Relaxed structures from a DFT study of the reaction Si2H6(g) + H* → SiH3* + SiH4(g) (exchange with a surface group; the molecule's Si atom gives one of its own H atoms to the leaving group, and takes the surface's) at a surface Si atom on H-covered Si0.75Ge0.25(001)-2×1, strained to the lattice of Si (−1.0%)

They can include metastable forms and reference structures, such as a clean host or a free molecule. Learned potentials proposed many of the starting structures, and made any amorphous part.

A slab (Ge27H54Si87), relaxed in r2SCAN+rVV10 with the first 64 atoms held:
168
Lattice="15.3748 0 0 0 15.3748 0 0 0 27.5" pbc="T T F"
H 1.922 0.796 6.033
H 5.766 0.796 6.033
H 9.609 0.796 6.033
H 13.453 0.758 6
H 1.922 3.047 6.033
H 5.766 3.047 6.033
H 9.609 3.047 6.033
H 13.453 3.085 6
H 1.922 4.64 6.033
H 5.766 4.64 6.033
H 9.609 4.602 6
H 13.453 4.602 6
H 1.922 6.891 6.033
H 5.766 6.891 6.033
H 9.609 6.929 6
H 13.453 6.929 6
H 1.922 8.446 6
H 5.766 8.483 6.033
H 9.609 8.483 6.033
H 13.453 8.483 6.033
H 5.766 10.735 6.033
H 9.609 10.735 6.033
H 13.453 10.735 6.033
H 1.922 10.773 6
H 1.922 12.327 6.033
H 5.766 12.327 6.033
H 9.609 12.327 6.033
H 13.453 12.327 6.033
H 1.922 14.579 6.033
H 5.766 14.579 6.033
H 9.609 14.579 6.033
H 13.453 14.579 6.033
Si 1.922 1.922 7.009
Si 5.766 1.922 7.009
Si 9.609 1.922 7.009
Ge 13.453 1.922 7.009
Si 1.922 5.766 7.009
Si 5.766 5.766 7.009
Ge 9.609 5.766 7.009
Ge 13.453 5.766 7.009
Ge 1.922 9.609 7.009
Si 5.766 9.609 7.009
Si 9.609 9.609 7.009
Si 13.453 9.609 7.009
Si 1.922 13.453 7.009
Si 5.766 13.453 7.009
Si 9.609 13.453 7.009
Si 13.453 13.453 7.009
Si 0 1.922 8.391
Ge 3.844 1.922 8.391
Si 7.687 1.922 8.391
Si 11.531 1.922 8.391
Ge 0 5.766 8.391
Si 3.844 5.766 8.391
Si 7.687 5.766 8.391
Si 11.531 5.766 8.391
Si 0 9.609 8.391
Si 3.844 9.609 8.391
Si 7.687 9.609 8.391
Si 11.531 9.609 8.391
Ge 0 13.453 8.391
Ge 3.844 13.453 8.391
Si 7.687 13.453 8.391
Si 11.531 13.453 8.391
Si 7.632 3.847 9.742
Si 11.575 3.842 9.737
Si 7.68 11.529 9.742
Si 11.544 11.531 9.74
Si 7.657 0 9.76
Ge 11.562 -0.001 9.793
Si 15.347 0.025 9.777
Si 15.347 3.818 9.774
Si 3.86 3.869 9.771
Si 0.007 7.713 9.764
Si 3.866 7.69 9.754
Ge 7.651 7.686 9.795
Ge 11.545 7.689 9.779
Si 3.857 11.507 9.764
Si 15.372 11.506 9.763
Ge 3.874 15.371 9.843
Si 9.612 11.529 11.047
Si 1.883 0.007 11.106
Si 1.915 3.844 11.062
Ge 9.604 3.845 11.06
Si 1.934 7.691 11.064
Si 9.606 7.693 11.125
Si 1.928 11.522 11.065
Si 9.577 15.371 11.083
Si 13.484 0.009 11.239
Si 13.447 3.804 11.189
Si 5.755 3.852 11.187
Si 5.724 7.688 11.217
Ge 13.496 7.713 11.242
Ge 5.774 11.547 11.218
Ge 13.456 11.538 11.209
Si 5.809 15.353 11.248
Si 1.909 1.938 12.4
Si 9.606 1.904 12.412
Si 1.907 5.763 12.385
Si 9.625 5.776 12.43
Si 1.924 9.607 12.397
Si 9.625 9.629 12.405
Si 1.921 13.444 12.394
Si 9.594 13.442 12.376
Ge 5.738 1.934 12.641
Si 13.421 1.92 12.624
Si 13.493 13.477 12.629
Ge 13.461 5.717 12.653
Ge 5.731 5.764 12.651
Ge 5.769 9.582 12.691
Si 13.461 9.635 12.675
Si 5.785 13.468 12.671
Ge 0.069 1.937 13.925
Si 11.419 1.92 13.889
Si 3.692 1.953 13.905
Si 0.126 5.757 13.908
Si 3.683 5.76 13.914
Si 11.425 5.758 13.92
Si 0.109 9.62 13.892
Si 3.703 9.583 13.928
Si 7.841 9.62 13.932
Si 11.44 9.618 13.897
Si 0.115 13.441 13.896
Si 7.815 13.434 13.903
Si 3.74 13.457 13.876
Ge 11.448 13.456 13.891
Ge 7.796 1.901 13.961
Ge 7.805 5.797 13.969
Si 10.826 0.018 15.141
Si 10.887 3.834 15.148
Si 0.668 7.693 15.114
Si 3.063 7.674 15.126
Si 10.88 7.697 15.128
Si 0.685 11.53 15.133
Si 8.424 11.537 15.144
Si 10.827 11.514 15.142
Si 0.685 15.347 15.141
Ge 3.125 0.002 15.155
Si 0.717 3.873 15.171
Si 3.114 3.852 15.151
Si 8.487 7.741 15.168
Ge 3.126 11.538 15.164
Si 8.427 15.319 15.162
Ge 8.454 3.842 15.259
H 5.758 9.394 16.415
H 11.389 0.013 16.523
H 3.683 3.846 16.53
H 11.491 3.812 16.513
H 5.79 5.999 16.47
H 0.12 7.693 16.502
H 3.551 7.662 16.538
H 11.439 7.715 16.512
H 0.126 11.527 16.517
H 11.379 11.527 16.529
H 7.882 11.552 16.534
H 0.137 15.331 16.529
H 0.166 3.888 16.558
H 8.011 7.755 16.583
H 3.686 11.566 16.593
H 7.892 15.293 16.555
H 3.695 15.369 16.58
H 7.915 3.836 16.696
Si 5.739 8.893 17.817
Si 5.768 6.545 17.854
H 4.56 6.016 18.54
H 4.513 9.414 18.476
H 6.926 9.446 18.52
H 6.973 6.046 18.567

A slab (Ge27H54Si87), relaxed in r2SCAN+rVV10 with the first 64 atoms held:
168
Lattice="15.3748 0 0 0 15.3748 0 0 0 27.5" pbc="T T F"
H 1.922 0.796 6.033
H 5.766 0.796 6.033
H 9.609 0.796 6.033
H 13.453 0.758 6
H 1.922 3.047 6.033
H 5.766 3.047 6.033
H 9.609 3.047 6.033
H 13.453 3.085 6
H 1.922 4.64 6.033
H 5.766 4.64 6.033
H 9.609 4.602 6
H 13.453 4.602 6
H 1.922 6.891 6.033
H 5.766 6.891 6.033
H 9.609 6.929 6
H 13.453 6.929 6
H 1.922 8.446 6
H 5.766 8.483 6.033
H 9.609 8.483 6.033
H 13.453 8.483 6.033
H 5.766 10.735 6.033
H 9.609 10.735 6.033
H 13.453 10.735 6.033
H 1.922 10.773 6
H 1.922 12.327 6.033
H 5.766 12.327 6.033
H 9.609 12.327 6.033
H 13.453 12.327 6.033
H 1.922 14.579 6.033
H 5.766 14.579 6.033
H 9.609 14.579 6.033
H 13.453 14.579 6.033
Si 1.922 1.922 7.009
Si 5.766 1.922 7.009
Si 9.609 1.922 7.009
Ge 13.453 1.922 7.009
Si 1.922 5.766 7.009
Si 5.766 5.766 7.009
Ge 9.609 5.766 7.009
Ge 13.453 5.766 7.009
Ge 1.922 9.609 7.009
Si 5.766 9.609 7.009
Si 9.609 9.609 7.009
Si 13.453 9.609 7.009
Si 1.922 13.453 7.009
Si 5.766 13.453 7.009
Si 9.609 13.453 7.009
Si 13.453 13.453 7.009
Si 0 1.922 8.391
Ge 3.844 1.922 8.391
Si 7.687 1.922 8.391
Si 11.531 1.922 8.391
Ge 0 5.766 8.391
Si 3.844 5.766 8.391
Si 7.687 5.766 8.391
Si 11.531 5.766 8.391
Si 0 9.609 8.391
Si 3.844 9.609 8.391
Si 7.687 9.609 8.391
Si 11.531 9.609 8.391
Ge 0 13.453 8.391
Ge 3.844 13.453 8.391
Si 7.687 13.453 8.391
Si 11.531 13.453 8.391
Si 7.635 3.848 9.741
Si 11.577 3.844 9.741
Si 7.68 11.531 9.739
Si 11.546 11.531 9.741
Si 7.656 -0.001 9.757
Si 15.347 0.025 9.777
Si 15.345 3.819 9.777
Si 3.858 3.869 9.771
Si 0.005 7.712 9.765
Si 3.865 7.689 9.752
Ge 7.653 7.684 9.794
Ge 11.547 7.688 9.781
Si 3.856 11.508 9.762
Si 15.372 11.506 9.763
Ge 3.872 15.371 9.842
Ge 11.563 15.373 9.793
Si 9.611 11.531 11.043
Si 1.883 0.007 11.106
Si 1.914 3.846 11.064
Ge 9.605 3.85 11.064
Si 1.933 7.69 11.063
Si 9.609 7.689 11.126
Si 1.927 11.522 11.065
Si 9.575 15.369 11.079
Si 13.486 0.008 11.24
Si 5.756 3.849 11.181
Si 13.447 3.811 11.2
Si 5.725 7.687 11.211
Ge 13.496 7.71 11.249
Ge 13.458 11.534 11.215
Ge 5.774 11.552 11.211
Si 5.808 15.352 11.244
Si 1.908 1.938 12.401
Si 9.601 1.9 12.404
Si 1.903 5.766 12.389
Si 9.63 5.777 12.443
Si 1.923 9.606 12.395
Si 9.621 9.631 12.395
Si 1.921 13.444 12.394
Si 9.593 13.442 12.376
Ge 5.737 1.932 12.634
Si 13.423 1.92 12.625
Ge 5.734 5.762 12.641
Si 13.494 13.476 12.632
Ge 13.462 5.722 12.677
Ge 5.769 9.587 12.676
Si 13.465 9.63 12.684
Si 5.785 13.469 12.668
Ge 0.071 1.939 13.93
Si 11.414 1.914 13.877
Si 3.695 1.95 13.901
Si 0.135 5.765 13.93
Si 3.689 5.763 13.903
Si 0.118 9.613 13.902
Si 3.708 9.582 13.915
Si 7.837 9.62 13.917
Si 11.432 9.619 13.888
Si 0.117 13.44 13.899
Si 7.813 13.434 13.902
Si 3.742 13.458 13.874
Ge 11.447 13.455 13.892
Ge 7.792 1.897 13.953
Ge 7.801 5.8 13.969
Si 11.422 5.763 13.952
Si 10.823 0.018 15.138
Si 10.871 3.816 15.144
Si 3.129 3.855 15.142
Si 0.708 7.698 15.135
Si 3.11 7.675 15.138
Si 10.845 7.716 15.133
Si 0.692 11.529 15.135
Si 8.419 11.532 15.137
Si 10.822 11.511 15.139
Si 0.688 15.346 15.143
Ge 3.127 0.002 15.154
Si 0.733 3.872 15.177
Si 8.447 7.749 15.183
Ge 3.135 11.534 15.158
Si 8.425 15.319 15.159
Ge 8.44 3.838 15.253
H 11.387 0.021 16.52
H 11.466 3.733 16.509
H 3.705 3.854 16.519
H 0.163 7.708 16.524
H 3.661 7.666 16.525
H 11.423 7.792 16.506
H 0.138 11.528 16.521
H 7.875 11.535 16.527
H 11.372 11.517 16.526
H 0.142 15.329 16.532
H 0.202 3.877 16.571
H 13.346 5.838 16.631
H 7.92 7.777 16.579
H 3.7 11.552 16.585
H 7.889 15.295 16.552
H 3.7 15.369 16.579
H 7.901 3.826 16.691
H 9.951 5.707 17.685
Si 13.128 5.545 18.073
H 13.419 4.109 18.31
Si 10.937 6.042 18.746
H 14.092 6.356 18.864
H 10.794 7.482 19.078
H 10.606 5.244 19.956

A slab (Ge27H54Si87), relaxed in r2SCAN+rVV10 with the first 64 atoms held:
168
Lattice="15.3748 0 0 0 15.3748 0 0 0 27.5" pbc="T T F"
H 1.922 0.796 6.033
H 5.766 0.796 6.033
H 9.609 0.796 6.033
H 13.453 0.758 6
H 1.922 3.047 6.033
H 5.766 3.047 6.033
H 9.609 3.047 6.033
H 13.453 3.085 6
H 1.922 4.64 6.033
H 5.766 4.64 6.033
H 9.609 4.602 6
H 13.453 4.602 6
H 1.922 6.891 6.033
H 5.766 6.891 6.033
H 9.609 6.929 6
H 13.453 6.929 6
H 1.922 8.446 6
H 5.766 8.483 6.033
H 9.609 8.483 6.033
H 13.453 8.483 6.033
H 5.766 10.735 6.033
H 9.609 10.735 6.033
H 13.453 10.735 6.033
H 1.922 10.773 6
H 1.922 12.327 6.033
H 5.766 12.327 6.033
H 9.609 12.327 6.033
H 13.453 12.327 6.033
H 1.922 14.579 6.033
H 5.766 14.579 6.033
H 9.609 14.579 6.033
H 13.453 14.579 6.033
Si 1.922 1.922 7.009
Si 5.766 1.922 7.009
Si 9.609 1.922 7.009
Ge 13.453 1.922 7.009
Si 1.922 5.766 7.009
Si 5.766 5.766 7.009
Ge 9.609 5.766 7.009
Ge 13.453 5.766 7.009
Ge 1.922 9.609 7.009
Si 5.766 9.609 7.009
Si 9.609 9.609 7.009
Si 13.453 9.609 7.009
Si 1.922 13.453 7.009
Si 5.766 13.453 7.009
Si 9.609 13.453 7.009
Si 13.453 13.453 7.009
Si 0 1.922 8.391
Ge 3.844 1.922 8.391
Si 7.687 1.922 8.391
Si 11.531 1.922 8.391
Ge 0 5.766 8.391
Si 3.844 5.766 8.391
Si 7.687 5.766 8.391
Si 11.531 5.766 8.391
Si 0 9.609 8.391
Si 3.844 9.609 8.391
Si 7.687 9.609 8.391
Si 11.531 9.609 8.391
Ge 0 13.453 8.391
Ge 3.844 13.453 8.391
Si 7.687 13.453 8.391
Si 11.531 13.453 8.391
Si 7.633 3.847 9.74
Si 11.577 3.843 9.739
Si 7.681 11.53 9.74
Si 11.546 11.531 9.741
Si 7.658 0 9.759
Si 15.347 0.025 9.778
Si 15.345 3.818 9.776
Si 3.858 3.868 9.77
Si 0.005 7.713 9.764
Si 3.865 7.689 9.752
Ge 7.652 7.686 9.794
Ge 11.546 7.688 9.78
Si 3.855 11.508 9.763
Si 15.371 11.505 9.764
Ge 3.873 15.371 9.843
Ge 11.563 15.373 9.793
Si 9.613 11.53 11.045
Si 1.883 0.007 11.107
Si 1.914 3.844 11.062
Ge 9.604 3.845 11.06
Si 1.933 7.691 11.062
Si 9.607 7.692 11.125
Si 1.927 11.522 11.066
Si 9.577 15.371 11.083
Si 13.484 0.009 11.241
Si 5.755 3.848 11.181
Si 13.447 3.808 11.196
Si 5.725 7.688 11.212
Ge 13.495 7.713 11.247
Ge 13.457 11.534 11.216
Ge 5.774 11.551 11.212
Si 5.809 15.353 11.246
Si 1.909 1.938 12.401
Si 9.606 1.903 12.411
Si 1.905 5.765 12.385
Si 9.625 5.775 12.431
Si 1.922 9.605 12.396
Si 9.625 9.631 12.402
Si 1.921 13.444 12.395
Si 9.594 13.442 12.376
Ge 5.738 1.933 12.637
Si 13.421 1.921 12.627
Ge 5.731 5.761 12.641
Si 13.493 13.476 12.633
Ge 13.461 5.722 12.667
Ge 5.769 9.586 12.679
Si 13.462 9.63 12.687
Si 5.785 13.469 12.669
Ge 0.071 1.938 13.927
Si 11.417 1.921 13.892
Si 3.694 1.952 13.903
Si 0.133 5.763 13.918
Si 3.686 5.762 13.904
Si 11.417 5.761 13.931
Si 0.117 9.613 13.903
Si 3.706 9.581 13.917
Si 7.839 9.622 13.92
Si 11.433 9.616 13.904
Si 0.117 13.44 13.899
Si 7.814 13.434 13.902
Si 3.742 13.457 13.875
Ge 11.447 13.455 13.892
Ge 7.795 1.901 13.958
Ge 7.801 5.796 13.961
Si 10.824 0.018 15.141
Si 3.121 3.855 15.144
Si 0.701 7.693 15.131
Si 3.104 7.673 15.139
Si 10.85 7.7 15.135
Si 0.691 11.528 15.135
Si 8.419 11.534 15.142
Si 10.822 11.515 15.146
Si 0.687 15.347 15.142
Ge 3.127 0.002 15.155
Si 10.881 3.833 15.156
Si 0.723 3.873 15.173
Si 8.447 7.743 15.173
Ge 3.134 11.534 15.159
Si 8.425 15.319 15.16
Ge 8.447 3.842 15.257
H 11.385 0.013 16.524
H 11.485 3.805 16.52
H 3.696 3.856 16.522
H 0.146 7.693 16.517
H 3.654 7.664 16.527
H 11.442 7.722 16.505
H 0.137 11.528 16.521
H 7.867 11.544 16.529
H 11.377 11.534 16.531
H 0.141 15.332 16.53
H 0.177 3.887 16.562
H 7.893 7.76 16.559
H 3.699 11.552 16.586
H 7.889 15.294 16.553
H 3.698 15.37 16.58
H 7.896 3.833 16.69
H 9.613 5.85 17.714
H 9.783 9.537 17.83
Si 10.112 6.546 18.93
H 11.596 6.493 18.927
Si 9.36 8.76 19.024
H 7.878 8.802 19.115
H 9.616 5.811 20.123
H 9.925 9.416 20.232

A slab (Ge27H50Si86), relaxed in r2SCAN+rVV10 with the first 64 atoms held:
163
Lattice="15.3748 0 0 0 15.3748 0 0 0 27.5" pbc="T T F"
H 1.922 0.796 6.033
H 5.766 0.796 6.033
H 9.609 0.796 6.033
H 13.453 0.758 6
H 1.922 3.047 6.033
H 5.766 3.047 6.033
H 9.609 3.047 6.033
H 13.453 3.085 6
H 1.922 4.64 6.033
H 5.766 4.64 6.033
H 9.609 4.602 6
H 13.453 4.602 6
H 1.922 6.891 6.033
H 5.766 6.891 6.033
H 9.609 6.929 6
H 13.453 6.929 6
H 1.922 8.446 6
H 5.766 8.483 6.033
H 9.609 8.483 6.033
H 13.453 8.483 6.033
H 5.766 10.735 6.033
H 9.609 10.735 6.033
H 13.453 10.735 6.033
H 1.922 10.773 6
H 1.922 12.327 6.033
H 5.766 12.327 6.033
H 9.609 12.327 6.033
H 13.453 12.327 6.033
H 1.922 14.579 6.033
H 5.766 14.579 6.033
H 9.609 14.579 6.033
H 13.453 14.579 6.033
Si 1.922 1.922 7.009
Si 5.766 1.922 7.009
Si 9.609 1.922 7.009
Ge 13.453 1.922 7.009
Si 1.922 5.766 7.009
Si 5.766 5.766 7.009
Ge 9.609 5.766 7.009
Ge 13.453 5.766 7.009
Ge 1.922 9.609 7.009
Si 5.766 9.609 7.009
Si 9.609 9.609 7.009
Si 13.453 9.609 7.009
Si 1.922 13.453 7.009
Si 5.766 13.453 7.009
Si 9.609 13.453 7.009
Si 13.453 13.453 7.009
Si 0 1.922 8.391
Ge 3.844 1.922 8.391
Si 7.687 1.922 8.391
Si 11.531 1.922 8.391
Ge 0 5.766 8.391
Si 3.844 5.766 8.391
Si 7.687 5.766 8.391
Si 11.531 5.766 8.391
Si 0 9.609 8.391
Si 3.844 9.609 8.391
Si 7.687 9.609 8.391
Si 11.531 9.609 8.391
Ge 0 13.453 8.391
Ge 3.844 13.453 8.391
Si 7.687 13.453 8.391
Si 11.531 13.453 8.391
Si 7.633 3.847 9.741
Si 11.577 3.843 9.738
Si 7.682 11.53 9.741
Si 11.547 11.532 9.74
Si 7.658 0 9.76
Ge 11.563 -0.001 9.793
Si 15.347 0.025 9.778
Si 15.345 3.818 9.776
Si 3.859 3.869 9.77
Si 0.005 7.713 9.764
Si 3.864 7.689 9.752
Ge 7.651 7.685 9.794
Ge 11.546 7.689 9.78
Si 3.856 11.508 9.763
Si 15.371 11.505 9.765
Ge 3.873 15.371 9.842
Si 9.615 11.531 11.045
Si 1.883 0.006 11.107
Si 1.915 3.844 11.063
Ge 9.605 3.846 11.06
Si 1.932 7.691 11.062
Si 9.607 7.693 11.124
Si 1.927 11.522 11.066
Si 9.578 15.372 11.083
Si 13.484 0.009 11.242
Si 5.755 3.849 11.182
Si 13.446 3.808 11.196
Si 5.724 7.688 11.211
Ge 13.495 7.714 11.246
Ge 5.775 11.55 11.213
Ge 13.457 11.535 11.216
Si 5.809 15.353 11.245
Si 1.909 1.938 12.4
Si 9.606 1.904 12.411
Si 1.904 5.765 12.385
Si 9.625 5.777 12.429
Si 1.923 9.605 12.397
Si 9.628 9.631 12.4
Si 1.921 13.443 12.395
Si 9.595 13.443 12.376
Ge 5.738 1.933 12.637
Si 13.42 1.921 12.627
Ge 5.729 5.762 12.642
Si 13.493 13.476 12.634
Ge 13.459 5.722 12.665
Ge 5.769 9.584 12.681
Si 13.46 9.63 12.687
Si 5.784 13.469 12.667
Ge 0.07 1.938 13.927
Si 11.417 1.921 13.892
Si 3.694 1.952 13.903
Si 0.131 5.763 13.916
Si 3.684 5.763 13.906
Si 11.416 5.763 13.93
Si 0.115 9.614 13.901
Si 3.707 9.579 13.92
Si 7.842 9.617 13.916
Si 11.432 9.614 13.906
Si 0.117 13.439 13.899
Si 7.813 13.435 13.9
Si 3.742 13.457 13.875
Ge 11.446 13.456 13.895
Ge 7.794 1.902 13.957
Ge 7.801 5.801 13.958
Si 10.822 0.019 15.142
Si 3.12 3.855 15.145
Si 0.695 7.693 15.128
Si 3.097 7.673 15.14
Si 10.846 7.699 15.139
Si 0.691 11.528 15.135
Si 8.414 11.534 15.136
Si 10.818 11.513 15.145
Si 0.688 15.346 15.142
Ge 3.127 0.002 15.155
Si 10.879 3.834 15.151
Si 0.722 3.873 15.173
Si 8.445 7.745 15.19
Ge 3.134 11.534 15.16
Si 8.424 15.32 15.16
Ge 8.445 3.845 15.254
H 11.383 0.015 16.526
H 11.479 3.811 16.518
H 3.694 3.856 16.523
H 0.14 7.692 16.514
H 3.632 7.661 16.533
H 11.41 7.717 16.522
H 0.136 11.527 16.52
H 7.863 11.545 16.523
H 11.365 11.526 16.533
H 0.141 15.331 16.53
H 0.174 3.886 16.561
H 3.698 11.553 16.588
H 7.886 15.294 16.552
H 3.699 15.37 16.579
H 7.902 3.834 16.69
H 6.135 7.908 17.347
Si 7.617 7.791 17.371
H 7.986 6.543 18.088
H 8.176 8.95 18.115
